Relaxed structures from a DFT study of self-trapped holes (a peroxide at charge +2) in amorphous In-Zn oxide (In:Zn = 1:3)

They can include metastable forms and reference structures, such as a clean host or a free molecule. Learned potentials proposed many of the starting structures, and made any amorphous part.

A periodic cell (In18O81Zn54, charge +2), relaxed in r2SCAN:
153
Lattice="12.3941 0 0 0 12.3941 0 0 0 12.3941" pbc="T T T"
O 2.732 6.8 0.037
Zn 8.001 9.946 0.043
Zn 9.221 0.652 0.295
Zn 10.472 7.469 0.401
Zn 1.317 8.332 0.438
O 10.015 9.347 0.384
O 8.805 2.839 0.708
Zn 8.914 4.82 0.688
Zn 1.646 12.013 0.815
O 0.731 4.708 0.944
O 8.043 11.663 0.931
O 0.653 1.364 1.134
O 6.938 5.032 1.229
O 4.622 11.367 1.181
O 5.803 1.883 1.272
Zn 6.395 0.039 1.412
O 6.913 9.059 1.434
In 6.511 7.064 1.542
O 12.152 7.742 1.505
Zn 3.913 1.947 1.746
O 10.073 5.947 1.666
O 3.335 4.033 1.775
O 0.271 11.051 1.753
O 3.509 12.238 1.756
Zn 3.011 6.789 1.981
O 2.466 8.795 2.003
Zn 7.127 3.174 2.064
O 10.123 0.824 2.192
In 1.288 3.057 2.194
In 11.315 9.591 2.202
Zn 10.178 2.738 2.263
Zn 3.827 10.021 2.365
Zn 11.934 0.303 2.517
In 12.158 5.808 2.471
O 4.809 6.715 2.764
O 11.82 3.531 3.014
Zn 4.693 4.726 3.029
Zn 7.981 9.225 2.986
Zn 8.846 12.089 3.084
O 6.948 0.15 3.311
O 2.631 1.874 3.331
O 8.778 3.603 3.349
O 7.839 7.207 3.329
O 9.649 10.221 3.318
O 1.661 6.302 3.364
O 5.901 3.309 3.71
In 9.146 5.637 3.652
Zn 1.599 8.329 3.746
O 12.227 9.014 4.14
O 4.646 9.857 4.052
Zn 6.038 11.133 4.272
O 12.389 0.229 4.409
O 11.114 5.792 4.362
Zn 4.783 7.829 4.402
Zn 6.366 1.595 4.491
Zn 1.959 0.568 4.742
Zn 3.379 3.048 4.727
O 7.406 9.8 4.821
Zn 11.924 3.964 4.946
O 4.159 4.797 4.982
Zn 0.231 10.701 5.011
Zn 8.909 3.05 5.183
O 2.941 8.023 5.178
Zn 7.691 7.37 5.313
Zn 11.429 7.535 5.275
O 9.197 12.357 5.319
O 1.453 3.865 5.374
In 2.295 5.867 5.408
Zn 6.128 4.293 5.546
In 9.438 10.137 5.493
O 7.974 5.334 5.601
O 2.081 11.132 5.556
O 5.92 0.109 5.744
O 9.579 7.987 5.78
Zn 3.512 9.853 5.766
O 10.656 2.832 5.918
O 3.244 1.57 6.014
O 7.292 2.558 6.003
O 5.895 7.625 6.021
In 11.08 0.661 6.14
O 0.536 6.878 6.314
O 11.22 10.794 6.436
Zn 7.701 12.251 6.487
Zn 6.45 9.468 6.597
O 0.637 0.859 7.059
In 1.708 2.625 7.126
O 4.868 10.428 7.146
In 4.537 0.359 7.267
O 3.084 6.139 7.403
O 8.203 9.754 7.404
Zn 4.989 6.593 7.458
Zn 1.81 7.816 7.53
Zn 1.709 11.458 7.464
O 5.978 4.854 7.597
In 8.107 5.177 7.723
Zn 11.893 6.219 7.842
Zn 9.285 8.121 7.779
Zn 7.449 2.026 7.859
Zn 10.56 3.287 7.89
O 0.305 3.954 8.059
O 10.255 5.284 8.186
O 2.397 9.491 8.156
O 10.591 1.276 8.292
Zn 11.267 10.072 8.277
O 7.753 12.386 8.391
O 5.615 1.758 8.471
O 11.061 8.144 8.516
O 8.58 3.326 8.657
Zn 4.302 9.453 8.71
O 3.073 12.308 8.657
O 3.005 3.096 8.755
Zn 12.292 0.563 8.928
O 8.166 6.959 8.907
O 0.376 11.109 8.923
In 2.158 5.128 9.038
In 5.007 3.709 9.089
O 1.006 6.865 9.098
O 5.168 7.735 9.064
Zn 8.159 10.499 9.195
Zn 9.717 0.265 9.749
O 10.038 10.704 9.674
Zn 0.029 3.229 9.816
Zn 6.613 0.532 9.903
Zn 9.675 6.106 9.95
Zn 6.9 7.923 10.079
In 1.811 10.243 10.139
Zn 12.124 7.806 10.174
In 2.891 1.195 10.336
O 0.803 1.522 10.301
O 3.926 5.247 10.36
O 6.305 3.451 10.743
O 3.768 9.451 10.716
O 7.271 9.7 10.662
O 8.274 1.07 10.839
In 8.773 3.068 10.82
O 1.175 4.503 10.766
O 5.056 0.372 10.943
In 4.145 7.324 10.933
O 10.974 3.195 11.156
O 8.537 5.123 11.188
O 11.065 6.522 11.221
O 0.388 9.237 11.338
Zn 10.948 10.499 11.443
O 2.398 11.765 11.472
O 10.781 0.062 11.595
Zn 6.553 5.129 11.61
Zn 4.321 11.114 11.59
Zn 5.38 2.152 11.82
Zn 11.926 4.869 11.807
O 6.062 6.989 11.754
Zn 11.991 1.509 11.905
O 3.41 2.492 11.925
In 2.725 4.543 12.153

A periodic cell (In18O81Zn54, charge +2), relaxed in HSE06:
153
Lattice="12.3941 0 0 0 12.3941 0 0 0 12.3941" pbc="T T T"
O 2.754 6.791 0.037
Zn 8.002 9.937 0.056
Zn 9.218 0.662 0.302
Zn 10.499 7.471 0.4
Zn 1.323 8.318 0.437
O 10.033 9.347 0.395
O 8.822 2.845 0.71
Zn 8.918 4.818 0.674
Zn 1.65 12.022 0.822
O 0.749 4.71 0.935
O 8.042 11.663 0.925
O 0.656 1.366 1.123
O 6.955 5.041 1.226
O 4.592 11.388 1.2
O 5.806 1.88 1.277
Zn 6.398 0.034 1.416
O 6.924 9.031 1.444
In 6.509 7.052 1.54
O 12.162 7.74 1.519
O 10.095 5.934 1.648
O 3.348 3.98 1.742
O 0.262 11.051 1.745
O 3.52 12.25 1.751
Zn 4.008 1.941 1.956
Zn 3.02 6.799 1.979
O 2.478 8.792 1.999
Zn 7.133 3.187 2.066
O 10.119 0.825 2.206
In 1.308 3.05 2.155
In 11.323 9.592 2.201
Zn 10.179 2.735 2.282
Zn 3.851 10.001 2.365
Zn 11.933 0.304 2.513
In 12.177 5.797 2.459
O 4.818 6.705 2.757
O 11.854 3.53 2.995
Zn 4.67 4.72 3.032
Zn 7.992 9.195 2.999
Zn 8.847 12.074 3.084
O 6.945 0.14 3.316
O 8.78 3.623 3.349
O 7.847 7.18 3.328
O 9.657 10.205 3.318
O 2.606 1.892 3.365
O 1.67 6.29 3.361
In 9.169 5.641 3.616
O 5.871 3.279 3.701
Zn 1.595 8.319 3.734
O 12.231 9.019 4.128
O 4.659 9.849 4.052
O 11.118 5.794 4.331
Zn 6.05 11.129 4.3
O 12.369 0.226 4.412
Zn 4.784 7.817 4.41
Zn 6.403 1.582 4.511
Zn 1.922 0.575 4.792
Zn 3.332 3.067 4.774
O 7.412 9.79 4.822
Zn 11.927 3.949 4.926
O 4.15 4.803 4.978
Zn 0.219 10.703 5.019
Zn 8.889 3.139 5.211
O 2.942 8.023 5.165
Zn 7.706 7.329 5.311
Zn 11.426 7.536 5.251
O 9.189 12.327 5.341
O 1.449 3.886 5.407
In 2.29 5.881 5.412
In 9.438 10.127 5.487
Zn 6.11 4.277 5.559
O 7.995 5.3 5.614
O 2.069 11.122 5.569
Zn 3.515 9.861 5.748
O 5.931 0.102 5.771
O 9.576 7.988 5.777
O 10.646 2.827 5.897
O 3.228 1.572 6.034
O 7.281 2.569 6.008
O 5.912 7.598 6.017
In 11.059 0.659 6.134
O 0.528 6.883 6.299
O 11.209 10.788 6.432
Zn 7.706 12.197 6.528
Zn 6.446 9.44 6.594
O 0.63 0.862 7.032
In 1.678 2.63 7.136
O 4.864 10.413 7.139
In 4.541 0.383 7.264
O 3.079 6.168 7.391
O 8.197 9.768 7.399
Zn 4.992 6.588 7.474
Zn 1.799 7.819 7.525
Zn 1.72 11.448 7.479
O 5.974 4.845 7.618
In 8.095 5.169 7.736
Zn 11.882 6.224 7.829
Zn 9.28 8.121 7.775
Zn 7.437 2.037 7.864
Zn 10.578 3.294 7.871
O 0.255 3.923 8.059
O 10.236 5.3 8.167
O 2.384 9.486 8.184
O 10.592 1.266 8.276
Zn 11.265 10.089 8.279
O 7.742 0.006 8.42
O 5.601 1.769 8.478
O 11.053 8.161 8.513
O 3.087 12.326 8.643
O 2.995 3.172 8.683
O 8.588 3.329 8.657
Zn 4.288 9.454 8.71
Zn 12.293 0.561 8.903
O 8.157 6.954 8.895
O 0.385 11.109 8.931
In 2.166 5.152 9.023
In 4.985 3.71 9.108
O 0.985 6.852 9.072
O 5.167 7.746 9.07
Zn 8.163 10.501 9.2
Zn 9.702 0.278 9.74
O 10.037 10.72 9.675
Zn 0.075 3.23 9.836
Zn 6.605 0.574 9.929
Zn 9.674 6.101 9.936
Zn 6.899 7.918 10.08
Zn 12.117 7.801 10.159
In 1.802 10.23 10.15
In 2.886 1.163 10.328
O 0.811 1.508 10.281
O 3.916 5.283 10.337
O 6.276 3.45 10.746
O 1.18 4.544 10.75
O 3.759 9.443 10.729
O 7.294 9.684 10.667
O 8.28 1.1 10.842
In 8.802 3.073 10.815
In 4.158 7.33 10.937
O 5.05 0.368 10.961
O 10.988 3.204 11.153
O 8.541 5.11 11.174
O 11.057 6.526 11.212
O 0.401 9.215 11.332
Zn 10.928 10.516 11.447
O 2.39 11.754 11.468
O 10.772 0.074 11.596
Zn 6.563 5.12 11.608
Zn 4.311 11.113 11.596
Zn 5.322 2.168 11.844
O 3.404 2.564 11.758
Zn 11.935 4.881 11.798
O 6.057 6.979 11.76
Zn 11.995 1.506 11.886
In 2.73 4.551 12.126

A periodic cell (In18O81Zn54, charge +1, net moment 1 μB), relaxed in r2SCAN:
153
Lattice="12.3941 0 0 0 12.3941 0 0 0 12.3941" pbc="T T T"
Zn 8.113 9.932 0.008
Zn 9.229 0.712 0.316
Zn 10.463 7.457 0.399
O 10.049 9.341 0.358
Zn 1.343 8.354 0.465
O 8.756 2.824 0.732
Zn 8.865 4.81 0.697
O 0.678 4.76 0.868
O 8.151 11.644 0.945
Zn 1.664 12.018 0.951
O 5.026 10.91 1.095
O 0.673 1.414 1.16
O 6.896 4.986 1.235
O 5.705 1.685 1.351
O 7.101 8.971 1.373
Zn 6.414 12.208 1.397
In 6.486 7.04 1.533
O 12.139 7.732 1.497
O 0.061 11.095 1.523
O 3.25 4.483 1.723
O 10.043 5.933 1.658
Zn 3 6.642 1.946
O 2.498 8.777 2.013
Zn 7.115 3.093 2.051
In 1.416 3.156 2.074
O 10.122 0.873 2.226
Zn 4.037 1.288 2.158
In 11.313 9.571 2.204
Zn 10.234 2.777 2.29
Zn 3.719 10.225 2.365
Zn 11.933 0.324 2.501
In 12.145 5.8 2.456
O 2.988 12.051 2.45
O 4.823 6.714 2.764
O 11.914 3.549 2.984
Zn 4.723 4.678 2.986
Zn 8.008 9.181 3.001
Zn 8.866 12.07 3.059
O 6.963 0.108 3.304
O 2.715 2.087 3.321
O 7.824 7.178 3.341
O 9.66 10.212 3.327
O 8.804 3.588 3.362
O 1.613 6.31 3.39
O 5.923 3.263 3.681
In 9.137 5.622 3.665
Zn 1.633 8.327 3.71
O 4.649 9.842 4.045
O 12.247 9.023 4.126
Zn 6.042 11.101 4.282
O 0.058 0.192 4.364
Zn 2.131 0.406 4.409
O 11.104 5.781 4.359
Zn 4.779 7.845 4.359
Zn 6.426 1.566 4.508
Zn 3.413 3.089 4.826
O 7.425 9.77 4.818
Zn 11.975 3.953 4.919
O 4.217 4.821 4.974
Zn 0.269 10.691 5.028
Zn 8.943 3.003 5.183
Zn 11.438 7.534 5.24
O 2.941 8.017 5.181
Zn 7.679 7.37 5.318
O 9.209 12.348 5.344
O 1.488 3.883 5.416
In 2.305 5.887 5.395
Zn 6.145 4.304 5.533
In 9.462 10.131 5.488
O 7.962 5.345 5.608
O 2.108 11.125 5.554
Zn 3.531 9.846 5.737
O 5.972 0.091 5.76
O 9.583 7.987 5.786
O 3.248 1.493 5.944
O 10.699 2.808 5.886
O 7.307 2.58 5.999
O 5.884 7.631 6.019
In 11.115 0.64 6.115
O 0.521 6.894 6.311
O 11.243 10.775 6.443
Zn 6.444 9.458 6.595
Zn 7.733 12.176 6.55
O 0.613 0.799 7.097
In 1.702 2.538 7.085
O 4.873 10.443 7.137
In 4.534 0.347 7.252
O 3.079 6.166 7.381
O 8.199 9.806 7.398
Zn 4.989 6.589 7.456
Zn 1.806 7.838 7.514
Zn 1.71 11.451 7.462
O 5.973 4.848 7.621
In 8.099 5.167 7.724
Zn 11.832 6.306 7.83
Zn 9.263 8.146 7.778
Zn 7.44 2.014 7.851
Zn 10.596 3.284 7.872
O 0.269 3.845 8.035
O 10.246 5.287 8.178
O 2.384 9.506 8.159
O 10.566 1.264 8.285
Zn 11.271 10.09 8.309
O 7.725 0.003 8.443
O 5.601 1.761 8.459
O 11.032 8.164 8.535
O 2.991 3.114 8.673
O 8.574 3.317 8.655
Zn 4.295 9.483 8.697
O 3.071 12.306 8.67
Zn 12.256 0.551 8.948
In 2.108 5.11 8.95
O 8.152 6.967 8.894
O 5.178 7.761 9.041
O 0.386 11.108 8.966
In 4.977 3.7 9.109
O 0.975 6.867 9.062
Zn 8.173 10.518 9.217
O 10.05 10.721 9.711
Zn 9.697 0.28 9.766
Zn 0.039 3.178 9.819
Zn 9.645 6.115 9.944
Zn 6.562 0.602 9.951
Zn 6.89 7.922 10.086
Zn 12.144 7.824 10.185
In 1.844 10.288 10.179
O 0.805 1.477 10.326
O 3.893 5.288 10.278
In 2.896 1.163 10.372
O 1.128 4.532 10.694
O 3.789 9.492 10.672
O 7.296 9.689 10.666
In 8.761 3.067 10.813
O 6.23 3.406 10.805
O 8.25 1.079 10.861
In 4.128 7.359 10.892
O 4.998 0.404 10.979
O 10.954 3.185 11.151
O 8.504 5.114 11.185
O 11.035 6.545 11.193
O 0.408 9.25 11.342
Zn 11.038 10.557 11.502
O 10.766 0.112 11.591
Zn 6.508 5.105 11.611
O 2.447 11.762 11.602
Zn 11.88 4.88 11.748
O 6.033 6.967 11.742
Zn 4.374 11.082 11.701
O 3.328 2.598 11.843
Zn 12.017 1.508 11.939
Zn 5.232 2.182 11.959
In 2.699 4.632 12.053
O 2.698 6.872 12.354

A periodic cell (In18O81Zn54, charge +1, net moment 1 μB), relaxed in HSE06:
153
Lattice="12.3941 0 0 0 12.3941 0 0 0 12.3941" pbc="T T T"
Zn 8.089 9.925 0.028
Zn 9.246 0.705 0.299
Zn 10.482 7.467 0.408
O 10.079 9.354 0.371
Zn 1.346 8.322 0.465
O 8.79 2.832 0.728
Zn 8.872 4.81 0.691
O 0.682 4.738 0.889
O 8.145 11.653 0.933
Zn 1.663 12.012 0.87
O 5.042 10.908 1.045
O 0.68 1.406 1.141
O 6.909 4.991 1.231
O 5.727 1.746 1.341
O 7.151 8.913 1.39
Zn 6.408 12.271 1.378
In 6.493 7.025 1.538
O 12.147 7.726 1.517
O 3.24 4.393 1.741
O 10.061 5.924 1.651
O 0.163 11.081 1.653
Zn 3.004 6.636 1.962
O 2.505 8.736 2.013
O 3.253 12.024 2.029
In 1.406 3.122 2.087
Zn 7.118 3.114 2.057
O 10.138 0.852 2.216
Zn 4.051 1.376 2.163
In 11.333 9.579 2.197
Zn 10.223 2.753 2.303
Zn 3.762 10.145 2.337
Zn 11.955 0.334 2.511
In 12.159 5.789 2.458
O 4.83 6.701 2.76
O 11.921 3.531 2.991
Zn 4.715 4.68 3.004
Zn 8.039 9.128 3.023
Zn 8.848 12.017 2.956
O 6.963 0.106 3.297
O 9.676 10.196 3.325
O 2.662 1.984 3.358
O 8.802 3.599 3.361
O 1.619 6.289 3.397
O 7.823 7.132 3.366
In 9.159 5.617 3.638
O 5.907 3.255 3.7
Zn 1.624 8.312 3.709
O 4.648 9.839 4.041
O 12.249 9.023 4.122
O 11.105 5.783 4.338
Zn 6.051 11.099 4.273
O 0.001 0.226 4.407
Zn 4.773 7.837 4.371
Zn 6.46 1.551 4.512
Zn 1.947 0.575 4.75
Zn 3.366 3.095 4.806
O 7.424 9.773 4.813
Zn 11.963 3.942 4.918
O 4.192 4.815 4.976
Zn 0.241 10.699 5.019
Zn 8.916 3.094 5.214
Zn 11.431 7.54 5.23
O 2.936 8.019 5.185
Zn 7.697 7.322 5.332
O 1.476 3.886 5.433
In 2.297 5.888 5.403
O 9.195 12.327 5.4
In 9.447 10.142 5.483
Zn 6.131 4.277 5.552
O 7.995 5.296 5.632
O 2.08 11.136 5.569
Zn 3.525 9.871 5.716
O 5.948 0.085 5.765
O 9.578 7.998 5.784
O 10.675 2.82 5.894
O 3.233 1.558 6.013
O 7.296 2.567 6.009
O 5.9 7.605 6.013
In 11.07 0.649 6.143
O 0.512 6.886 6.301
O 11.23 10.775 6.435
Zn 6.435 9.439 6.578
Zn 7.702 12.146 6.568
O 0.623 0.845 7.048
In 1.683 2.603 7.14
O 4.864 10.428 7.134
In 4.545 0.371 7.256
O 3.075 6.174 7.379
O 8.185 9.804 7.394
Zn 4.99 6.588 7.464
Zn 1.799 7.836 7.496
Zn 1.721 11.441 7.483
O 5.973 4.845 7.633
In 8.092 5.163 7.745
Zn 11.842 6.288 7.832
Zn 9.26 8.146 7.776
Zn 7.438 2.022 7.862
Zn 10.595 3.3 7.87
O 0.247 3.889 8.053
O 10.231 5.3 8.18
O 2.373 9.501 8.167
O 10.588 1.271 8.287
Zn 11.265 10.096 8.292
O 7.706 0.014 8.457
O 5.593 1.781 8.461
O 11.027 8.171 8.533
O 3.078 12.35 8.635
O 2.986 3.183 8.673
O 8.579 3.324 8.665
Zn 4.282 9.466 8.695
Zn 12.287 0.559 8.921
O 8.146 6.963 8.889
In 2.136 5.159 8.984
O 0.385 11.11 8.953
In 4.97 3.711 9.115
O 0.974 6.878 9.053
O 5.17 7.754 9.053
Zn 8.16 10.521 9.21
O 10.04 10.735 9.686
Zn 9.695 0.289 9.753
Zn 0.074 3.218 9.839
Zn 9.643 6.116 9.941
Zn 6.562 0.638 9.964
Zn 6.883 7.919 10.089
Zn 12.125 7.811 10.176
In 1.816 10.239 10.162
O 0.819 1.505 10.291
O 3.896 5.302 10.297
In 2.894 1.149 10.363
O 1.14 4.58 10.711
O 3.761 9.46 10.677
O 7.315 9.676 10.666
In 8.8 3.074 10.817
O 6.208 3.417 10.793
O 8.265 1.107 10.854
In 4.139 7.355 10.914
O 4.986 0.416 10.973
O 10.97 3.2 11.148
O 8.508 5.103 11.179
O 11.026 6.545 11.2
O 0.413 9.223 11.341
Zn 10.986 10.546 11.461
O 2.404 11.751 11.499
O 10.785 0.107 11.578
Zn 6.522 5.102 11.611
Zn 4.332 11.094 11.666
O 3.316 2.606 11.798
Zn 11.888 4.892 11.768
O 6.03 6.961 11.751
Zn 12.029 1.511 11.909
Zn 5.212 2.195 11.949
In 2.699 4.62 12.072
O 2.719 6.838 12.373
